Relaxed crystal structures

WPtSi4 (Cmce), relaxed in r2SCAN:
{"group": "Cmce", "cell": {"a": 10.238, "b": 8.363, "c": 8.373}, "sites": [["Pt", "8d", 0.2135, 0, 0], ["W", "8f", 0.5, 0.3185, 0.181], ["Si", "16g", 0.1231, 0.2816, 0.0627], ["Si", "16g", 0.3759, 0.0623, 0.2253]]}
